Relaxed structures from a DFT study of Si substituting for Rh at the coincidence interface of RhAl(110) with O-terminated α-quartz SiO2(0001)

They can include metastable forms and reference structures, such as a clean host or a free molecule. Learned potentials proposed many of the starting structures, and made any amorphous part.

A periodic cell (Al61O72Rh60Si31), relaxed in r2SCAN with the first 38 atoms held:
224
Lattice="0 8.4245 0 -14.8926 0 0 0.5693 0.2004 23.4122" pbc="T T T"
Al -10.177 3.389 0.026
Al -4.3 7.672 0.021
Rh -2.67 1.131 0.125
Al -13.15 7.569 0.123
Rh -14.691 1.071 0.217
Rh -8.863 1.084 0.192
Rh -11.723 1.167 0.22
Rh -5.828 1.233 0.186
Rh -11.788 5.259 0.218
Rh -14.634 5.407 0.199
Rh -8.808 5.444 0.193
Rh -5.75 5.397 0.224
Rh -2.781 5.425 0.198
Si -7.641 7.001 20.704
Si -2.621 7.114 20.727
Si -10.2 2.523 20.787
Si -0.187 2.791 20.788
Si -5.125 2.963 20.756
Si -12.622 6.789 20.821
O -1.437 8.027 21.31
O -3.936 3.695 21.536
O -11.61 2.44 21.59
O -14.025 6.661 21.62
O -8.972 6.839 21.62
O -6.437 7.47 21.654
O -1.427 2.673 21.831
O -6.325 2.757 21.832
O -9.073 2.814 21.922
O -14.063 3.468 21.922
O -3.625 6.866 21.979
O -11.574 7.216 22.04
Al -0.347 7.653 22.608
Al -12.498 3.417 22.828
Al -9.851 7.687 22.899
Al -3.614 3.521 23.243
Al -6.742 3.625 23.315
Al -0.682 3.595 23.274
Al -6.664 7.776 23.361
Al -1.288 1.24 2.143
Al -7.281 1.262 2.134
Al -4.256 1.271 2.081
Rh -2.769 3.34 2.111
Rh -14.693 3.365 2.133
Al -7.255 5.486 2.13
Al -1.297 5.473 2.118
Al -13.203 1.262 2.17
Al -10.228 1.251 2.175
Rh -11.709 3.348 2.188
Rh -8.721 3.378 2.161
Rh -5.76 3.373 2.156
Al -13.2 5.45 2.196
Al -10.234 5.479 2.17
Al -4.263 5.47 2.153
Rh -14.703 7.542 2.193
Rh -11.684 7.566 2.187
Rh -8.732 7.582 2.189
Rh -5.759 7.599 2.16
Rh -2.79 7.598 2.165
Rh -5.763 1.273 4.247
Rh -2.783 1.279 4.247
Al -13.201 3.363 4.222
Al -10.23 3.373 4.23
Al -7.238 3.379 4.227
Al -4.27 3.37 4.194
Al -1.284 3.367 4.185
Rh -2.779 5.465 4.242
Al -13.198 7.573 4.215
Al -7.255 7.59 4.226
Al -4.264 7.59 4.205
Al -1.301 7.571 4.222
Rh -14.689 1.255 4.257
Rh -11.709 1.264 4.288
Rh -8.735 1.287 4.281
Rh -14.696 5.47 4.28
Rh -11.71 5.479 4.29
Rh -8.73 5.48 4.281
Rh -5.76 5.494 4.266
Al -10.207 7.582 4.256
Al -4.297 1.27 6.333
Al -1.288 1.259 6.332
Rh -14.69 3.369 6.325
Rh -11.715 3.379 6.349
Rh -8.737 3.389 6.347
Rh -5.763 3.388 6.335
Rh -2.788 3.376 6.302
Rh -14.683 7.575 6.332
Rh -11.717 7.588 6.348
Rh -5.763 7.598 6.339
Rh -2.789 7.584 6.301
Al -13.191 1.26 6.371
Al -10.216 1.274 6.402
Al -7.245 1.274 6.386
Al -13.203 5.476 6.399
Al -10.221 5.482 6.397
Al -7.243 5.495 6.396
Al -4.27 5.488 6.364
Al -1.298 5.477 6.37
Rh -8.725 7.599 6.355
Rh -2.774 1.247 8.341
Rh 0.189 1.231 8.422
Rh -11.717 1.278 8.437
Rh -5.747 1.266 8.441
Al -7.259 3.384 8.438
Al -4.287 3.382 8.418
Al -1.29 3.386 8.369
Rh -8.726 5.509 8.447
Rh -2.791 5.496 8.403
Al -10.239 7.593 8.445
Al -1.256 7.552 8.402
Rh -8.728 1.272 8.459
Al -13.227 3.363 8.451
Al -10.224 3.382 8.481
Rh -11.718 5.469 8.463
Rh -5.752 5.51 8.469
Rh 0.199 5.476 8.477
Al -13.212 7.578 8.484
Al -7.217 7.613 8.522
Al -4.295 7.588 8.469
Rh -2.807 3.354 10.341
Si -1.404 1.302 10.402
Rh -11.776 3.286 10.403
Rh -8.725 3.348 10.394
Rh -5.758 3.317 10.398
Rh 0.081 3.27 10.37
Rh -8.779 7.536 10.406
Rh -11.742 7.552 10.396
Rh -2.67 7.634 10.386
Rh 0.155 7.567 10.489
Rh -5.686 7.606 10.556
Al -10.249 1.319 10.7
Al -4.211 1.26 10.703
Al -7.258 5.572 10.659
Al -13.206 1.234 10.768
Al -1.349 5.371 10.836
Al -13.246 5.462 10.751
Al -10.187 5.467 10.774
Al -7.185 1.275 10.914
Al -4.206 5.532 10.867
O -9.832 0.305 12.119
O -12.674 4.502 12.169
O -7.045 4.641 12.171
O -4.051 1.414 12.547
O -13.369 1.478 12.483
O -10.397 5.655 12.511
O -7.576 1.453 12.636
Al -3.915 3.255 12.642
Al -1.757 7.401 12.617
O -4.55 5.092 12.67
O -1.409 5.603 12.727
O -5.449 7.612 12.799
O -0.208 8.002 13.043
Si -8.753 0.586 13.321
Si -11.513 4.801 13.295
Si -6.021 4.808 13.397
Si -4.482 0.181 13.531
Si -13.95 0.544 13.638
O -2.566 3.367 13.689
O -10.783 3.481 13.897
O -8.147 7.635 13.92
O -5.42 3.333 13.976
Si -1.605 4.582 14
O -2.985 7.806 14.012
O -12.736 8.078 14.249
O -0.203 3.987 14.524
O -9.541 1.288 14.55
O -12.234 5.516 14.553
O -6.755 5.515 14.643
O -4.912 0.938 14.903
O 0.277 1.38 14.853
Si -10.291 2.582 15.14
O -2.25 5.535 15.148
Si -7.697 6.756 15.178
Si -12.646 6.87 15.309
Si -5.333 2.426 15.376
Si -2.764 7.002 15.505
Si -0.157 2.742 15.567
O -11.594 2.203 16.025
O -6.785 2.423 16.02
O -9.044 6.328 15.98
O -14.09 6.721 16.029
O -1.607 2.548 16.244
O -9.246 3.307 16.157
O -4.201 6.952 16.169
O -6.769 7.539 16.249
O -4.218 3.068 16.346
O -11.538 7.172 16.437
O -1.635 7.717 16.397
O -13.993 3.123 16.713
Si -7.91 3.019 17.018
Si -10.075 6.959 17.066
Si -0.253 7.235 17.13
Si -5.443 7.343 17.14
Si -12.502 2.811 17.209
Si -2.839 2.926 17.201
O -7.401 4.409 17.644
O -9.597 8.409 17.581
O -11.914 4.197 17.777
O -5.147 0.321 17.877
O 0.306 8.509 17.947
O -2.534 4.313 17.974
O -0.531 6.012 18.14
O -8.111 1.982 18.235
O -5.567 6.147 18.206
O -2.987 1.749 18.288
O -12.564 1.737 18.413
O -10.167 6.01 18.38
Si -8.855 0.684 18.828
Si -6.467 4.967 18.839
Si -4.048 0.756 18.988
Si -11.093 4.85 18.998
Si -1.42 4.945 18.963
Si -13.596 0.694 19.066
O -5.545 3.785 19.42
O -0.457 3.776 19.546
O -3.3 7.838 19.457
O -7.824 8.073 19.496
O -10.189 3.742 19.724
O -12.704 7.949 19.721
O -9.895 1.151 19.987
O -7.36 5.553 20.038
O -12.134 5.435 20.108
O 0.437 1.426 20.223
O -4.722 1.474 20.249
O -2.108 5.672 20.213

A periodic cell (Al61O72Rh60Si31), relaxed in r2SCAN with the first 38 atoms held:
224
Lattice="0 8.4245 0 -14.8926 0 0 0.5693 0.2004 23.4122" pbc="T T T"
Al -10.177 3.389 0.026
Al -4.3 7.672 0.021
Rh -2.67 1.131 0.125
Al -13.15 7.569 0.123
Rh -14.691 1.071 0.217
Rh -8.863 1.084 0.192
Rh -11.723 1.167 0.22
Rh -5.828 1.233 0.186
Rh -11.788 5.259 0.218
Rh -14.634 5.407 0.199
Rh -8.808 5.444 0.193
Rh -5.75 5.397 0.224
Rh -2.781 5.425 0.198
Si -7.641 7.001 20.704
Si -2.621 7.114 20.727
Si -10.2 2.523 20.787
Si -0.187 2.791 20.788
Si -5.125 2.963 20.756
Si -12.622 6.789 20.821
O -1.437 8.027 21.31
O -3.936 3.695 21.536
O -11.61 2.44 21.59
O -14.025 6.661 21.62
O -8.972 6.839 21.62
O -6.437 7.47 21.654
O -1.427 2.673 21.831
O -6.325 2.757 21.832
O -9.073 2.814 21.922
O -14.063 3.468 21.922
O -3.625 6.866 21.979
O -11.574 7.216 22.04
Al -0.347 7.653 22.608
Al -12.498 3.417 22.828
Al -9.851 7.687 22.899
Al -3.614 3.521 23.243
Al -6.742 3.625 23.315
Al -0.682 3.595 23.274
Al -6.664 7.776 23.361
Al -1.287 1.24 2.143
Al -7.277 1.254 2.131
Al -4.253 1.267 2.082
Rh -2.769 3.34 2.112
Rh -14.692 3.365 2.129
Al -7.253 5.48 2.131
Al -1.296 5.472 2.117
Al -10.227 1.245 2.169
Al -13.206 1.26 2.168
Rh -11.709 3.345 2.183
Rh -8.716 3.377 2.151
Rh -5.754 3.367 2.155
Al -13.2 5.45 2.194
Al -10.23 5.474 2.17
Al -4.262 5.467 2.155
Rh -14.704 7.542 2.191
Rh -11.684 7.565 2.183
Rh -8.732 7.566 2.175
Rh -5.755 7.595 2.16
Rh -2.789 7.595 2.165
Rh -8.731 1.261 4.244
Rh -2.78 1.276 4.25
Al -13.205 3.363 4.214
Al -10.223 3.363 4.207
Al -7.231 3.366 4.21
Al -4.266 3.365 4.194
Al -1.28 3.365 4.183
Rh -2.777 5.464 4.244
Al -13.2 7.574 4.208
Al -10.201 7.575 4.243
Al -7.255 7.58 4.213
Al -4.258 7.585 4.208
Al -1.3 7.572 4.222
Rh -14.69 1.256 4.255
Rh -11.709 1.262 4.287
Rh -5.754 1.263 4.257
Rh -14.694 5.471 4.274
Rh -11.706 5.478 4.283
Rh -8.723 5.471 4.296
Rh -5.758 5.487 4.267
Rh -8.73 3.334 6.302
Rh -14.682 3.375 6.315
Rh -11.7 3.387 6.337
Rh -5.766 3.389 6.338
Rh -2.781 3.373 6.3
Rh -14.678 7.583 6.322
Rh -11.704 7.586 6.343
Rh -5.777 7.58 6.342
Rh -2.786 7.581 6.309
Al -13.2 1.265 6.369
Al -10.215 1.268 6.377
Al -7.232 1.264 6.373
Al -4.275 1.265 6.357
Al -1.288 1.26 6.35
Al -13.191 5.483 6.387
Al -10.177 5.471 6.39
Al -7.284 5.477 6.421
Al -4.267 5.481 6.367
Al -1.291 5.479 6.368
Rh -8.723 7.602 6.362
Rh -2.774 1.237 8.385
Rh -14.668 1.254 8.424
Al -10.251 3.326 8.409
Al -1.287 3.346 8.381
Al -13.209 3.4 8.432
Al -7.234 3.361 8.391
Al -4.262 3.381 8.41
Rh -14.671 5.494 8.424
Rh -11.622 5.483 8.435
Rh -2.782 5.484 8.387
Al -4.306 7.579 8.434
Al -1.238 7.6 8.429
Al -10.289 7.685 8.403
Rh -11.726 1.294 8.453
Rh -8.714 1.272 8.527
Rh -5.745 1.268 8.465
Rh -5.8 5.518 8.461
Al -13.221 7.575 8.47
Al -7.188 7.642 8.502
Si -8.845 5.535 8.86
Rh 0.13 3.423 10.337
Rh -8.759 3.591 10.299
Rh -8.806 7.382 10.341
Rh -11.733 3.343 10.407
Rh -5.742 3.372 10.375
Rh -2.815 3.443 10.361
Rh -11.736 7.498 10.384
Rh -2.741 7.479 10.356
Rh 0.181 7.448 10.497
Rh -5.7 7.587 10.55
Al -4.064 1.239 10.696
Al -13.299 1.261 10.701
Al -10.275 1.333 10.659
Rh -1.348 1.264 10.685
Al -7.143 1.302 10.814
Al -13.229 5.45 10.829
Al -1.33 5.394 10.849
Al -7.118 5.581 10.846
Al -4.22 5.526 10.937
Al -10.334 5.497 11.081
O -9.836 0.309 12.057
O -12.636 4.505 12.252
O -7.098 4.658 12.342
O -13.294 1.427 12.437
O -7.598 1.446 12.517
O -4.089 1.438 12.546
Al -1.768 7.457 12.569
Al -3.953 3.268 12.67
O -4.562 5.099 12.748
O -1.423 5.641 12.726
O -10.398 5.683 12.806
O -5.454 7.624 12.794
O -0.195 8.012 12.994
Si -8.744 0.574 13.257
Si -4.49 0.19 13.527
Si -11.553 4.774 13.457
Si -6.017 4.816 13.508
Si -13.917 0.529 13.6
O -2.54 3.37 13.635
O -8.111 7.641 13.884
O -5.414 3.329 14.039
O -10.857 3.414 13.983
Si -1.61 4.604 13.985
O -2.984 7.824 13.993
O -12.744 8.026 14.238
O -9.502 1.272 14.51
O -0.207 4.013 14.513
O -12.328 5.446 14.699
O 0.301 1.401 14.785
O -6.718 5.55 14.754
O -4.908 0.928 14.911
O -2.278 5.533 15.139
Si -10.27 2.516 15.177
Si -7.704 6.798 15.191
Si -5.311 2.404 15.422
Si -12.685 6.866 15.357
Si -0.128 2.749 15.532
Si -2.792 7.003 15.488
O -9.069 6.374 15.962
O -14.141 6.775 16.049
O -11.53 2.1 16.107
O -6.754 2.402 16.077
O -4.243 6.95 16.126
O -1.566 2.539 16.237
O -9.216 3.273 16.157
O -6.804 7.604 16.272
O -4.176 3.042 16.363
O -1.688 7.72 16.412
O -11.567 7.198 16.466
O -13.939 3.112 16.657
Si -7.895 3.012 17.046
Si -10.092 6.981 17.071
Si -5.457 7.363 17.127
Si -12.475 2.786 17.22
Si -2.792 2.91 17.207
Si -0.302 7.267 17.155
O -9.605 8.427 17.587
O -7.404 4.415 17.652
O -11.889 4.182 17.767
O -5.114 0.335 17.858
O -2.507 4.306 17.969
O 0.26 8.546 17.962
O -0.543 6.038 18.166
O -5.579 6.164 18.191
O -2.939 1.738 18.3
O -8.107 1.988 18.27
O -10.165 6.014 18.373
O -12.594 1.754 18.452
Si -8.857 0.684 18.841
Si -6.462 4.977 18.839
Si -4.026 0.759 18.984
Si -11.087 4.849 18.994
Si -1.414 4.948 18.975
Si -13.619 0.694 19.083
O -5.536 3.796 19.42
O -0.442 3.778 19.542
O -3.298 7.831 19.454
O -7.824 8.068 19.493
O -10.183 3.743 19.723
O -12.723 7.939 19.71
O -9.902 1.144 19.996
O -7.355 5.554 20.041
O -12.13 5.438 20.1
O -4.716 1.48 20.234
O -2.115 5.663 20.222
O 0.423 1.412 20.251

A slab (Al61O72Rh60Si31, net moment 1.9 μB), relaxed in r2SCAN with the first 38 atoms held:
224
Lattice="0 8.4245 0 -14.8926 0 0 0 0 36.87" pbc="T T F"
Si -5.125 2.963 15.341
Si -7.641 7.001 15.289
Si -2.621 7.114 15.312
Si -10.2 2.523 15.372
Si -0.187 2.791 15.373
Si -12.622 6.789 15.406
O -1.437 8.027 15.895
O -3.936 3.695 16.121
O -11.61 2.44 16.175
O -14.025 6.661 16.205
O -8.972 6.839 16.205
O -6.437 7.47 16.239
O -1.427 2.673 16.416
O -6.325 2.757 16.416
O -9.073 2.814 16.507
O -14.063 3.468 16.507
O -3.625 6.866 16.564
O -11.574 7.216 16.624
Al -0.347 7.653 17.193
Al -12.498 3.417 17.413
Al -9.851 7.687 17.483
Al -3.614 3.521 17.828
Al -6.742 3.625 17.899
Al -0.682 3.595 17.859
Al -6.664 7.776 17.946
Al -9.608 3.59 18.023
Al -3.731 7.873 18.018
Rh -2.101 1.332 18.122
Al -12.581 7.77 18.12
Rh -14.122 1.272 18.214
Rh -8.294 1.284 18.189
Rh -11.154 1.368 18.217
Rh -5.258 1.433 18.183
Rh -11.219 5.459 18.215
Rh -14.065 5.607 18.196
Rh -8.239 5.644 18.19
Rh -5.18 5.597 18.221
Rh -2.212 5.625 18.195
O -2.752 1.038 6.499
O -8.438 1.501 6.646
O -6.136 5.407 6.628
O -11.152 5.584 6.607
O -4.105 1.057 6.682
O -13.624 1.513 6.816
O -1.945 4.701 6.778
O -10.153 6.411 7.569
O -5.233 6.353 7.574
O -12.614 2.353 7.749
O -7.537 2.225 7.771
Si -8.527 0.998 8.181
Si -3.43 1.279 8.244
Si -6.11 5.149 8.223
Si -11.074 5.22 8.181
Si -2.046 4.264 8.332
Si -13.467 1.124 8.382
O -2.781 2.787 8.406
O -10.401 3.881 8.716
O -7.963 8.017 8.658
O -12.765 8.185 8.821
O -2.748 8.322 8.807
O -5.372 3.91 8.884
O -9.789 1.352 9.118
O -0.625 3.973 9.095
O -2.642 5.586 9.11
O -4.756 1.387 9.22
O -7.346 5.526 9.182
O -12.264 5.624 9.19
O -14.658 1.446 9.415
Si -10.301 2.715 9.815
Si -7.879 6.906 9.822
Si -2.874 7.042 9.807
Si -12.751 6.986 9.907
Si -5.294 2.707 9.957
Si -0.334 2.789 10.14
O -11.739 2.402 10.496
O -9.327 6.581 10.476
O -14.214 6.782 10.521
O -4.344 6.966 10.496
O -6.758 2.419 10.594
O -1.681 2.394 10.93
O -9.272 3.175 10.969
O -1.808 7.323 11.013
O -6.887 7.451 10.974
O -4.261 3.161 11.122
O -11.75 7.338 11.13
O -14.118 3.274 11.211
Si -5.421 7.315 11.644
Si -12.656 2.884 11.743
Si -7.83 2.985 11.665
Si -10.259 7.104 11.69
Si -0.361 7.159 11.69
Si -2.863 2.931 11.886
O -9.689 0.086 12.223
O -7.355 4.411 12.238
O -5.078 0.289 12.392
O -12.023 4.199 12.415
O -14.749 0.049 12.515
O -2.446 4.347 12.543
O -12.723 1.697 12.839
O -0.384 5.97 12.782
O -5.463 6.131 12.751
O -7.978 1.952 12.901
O -10.267 6.045 12.926
O -3.006 1.81 13.031
Si -8.834 0.704 13.44
Si -6.4 4.995 13.406
Si -13.698 0.651 13.589
Si -4.081 0.746 13.585
Si -11.129 4.848 13.581
Si -1.36 4.96 13.559
O -5.506 3.806 14.016
O -0.426 3.776 14.144
O -3.325 7.839 14.069
O -7.843 8.046 14.074
O -10.203 3.737 14.289
O -12.767 7.931 14.273
O -9.878 1.15 14.602
O -7.311 5.573 14.606
O -12.121 5.423 14.739
O -14.468 1.421 14.796
O -4.811 1.446 14.836
O -2.077 5.683 14.8
Al -0.719 1.443 20.141
Al -6.708 1.46 20.128
Al -3.684 1.472 20.078
Rh -2.198 3.544 20.124
Rh -14.129 3.57 20.139
Al -6.683 5.683 20.122
Al -3.689 5.669 20.149
Al -0.729 5.675 20.115
Al -12.64 1.463 20.164
Al -9.659 1.45 20.166
Rh -11.143 3.546 20.184
Rh -8.149 3.576 20.156
Rh -5.185 3.571 20.157
Al -12.634 5.652 20.189
Al -9.666 5.678 20.158
Rh -14.136 7.744 20.194
Rh -11.119 7.768 20.183
Rh -8.163 7.779 20.183
Rh -5.185 7.797 20.161
Rh -2.221 7.8 20.177
Rh -5.184 1.467 22.249
Al -12.634 3.564 22.222
Al -9.661 3.571 22.223
Al -6.662 3.575 22.223
Al -3.698 3.569 22.206
Al -0.712 3.568 22.201
Al -12.634 7.777 22.217
Al -9.638 7.781 22.242
Al -6.686 7.788 22.218
Al -3.689 7.792 22.215
Al -0.729 7.778 22.232
Rh -14.124 1.459 22.261
Rh -11.142 1.462 22.28
Rh -8.165 1.483 22.268
Rh -2.21 1.482 22.271
Rh -14.13 5.673 22.282
Rh -11.141 5.678 22.278
Rh -8.159 5.674 22.27
Rh -5.185 5.692 22.26
Rh -2.207 5.668 22.265
Al -12.624 1.469 24.349
Al -6.676 1.477 24.346
Al -3.708 1.477 24.346
Al -0.72 1.468 24.348
Rh -14.115 3.571 24.348
Rh -8.169 3.582 24.346
Rh -5.186 3.582 24.338
Rh -14.12 7.792 24.349
Rh -11.138 7.791 24.348
Rh -5.192 7.794 24.348
Al -9.652 1.475 24.361
Rh -11.144 3.58 24.353
Rh -2.209 3.578 24.362
Al -12.629 5.683 24.358
Al -9.65 5.684 24.361
Al -6.679 5.685 24.353
Al -3.702 5.681 24.352
Al -0.718 5.683 24.358
Rh -8.163 7.796 24.35
Rh -2.216 7.793 24.363
Rh -14.127 1.443 26.43
Rh -11.144 1.478 26.418
Rh -8.166 1.476 26.418
Rh -5.192 1.507 26.417
Al -0.688 3.598 26.432
Rh -14.112 5.71 26.435
Rh -11.142 5.686 26.421
Rh -8.168 5.69 26.419
Rh -5.193 5.658 26.421
Rh -2.193 1.473 26.456
Al -12.628 3.579 26.488
Al -9.652 3.581 26.488
Al -6.707 3.583 26.472
Al -3.701 3.58 26.489
Rh -2.207 5.684 26.453
Al -12.598 7.79 26.473
Al -9.659 7.794 26.488
Al -6.684 7.795 26.481
Al -3.737 7.794 26.461
Al -0.713 7.774 26.467
Si -0.673 1.559 28.445
Rh -14.152 3.535 28.462
Rh -2.186 3.523 28.542
Rh -11.148 3.587 28.479
Rh -8.159 3.584 28.485
Rh -11.16 7.793 28.487
Rh -8.173 7.795 28.476
Rh -5.207 7.794 28.464
Rh -2.181 7.842 28.529
Rh -14.134 7.85 28.541
Al -3.761 1.404 28.583
Al -9.653 1.476 28.638
Rh -5.182 3.588 28.552
Al -0.693 5.629 28.59
Al -9.658 5.692 28.638
Al -3.714 5.773 28.566
Al -12.583 1.491 28.675
Al -6.704 1.47 28.664
Al -12.63 5.678 28.664
Al -6.701 5.698 28.662
Al -3.693 3.604 30.383
Al -0.717 7.933 30.387
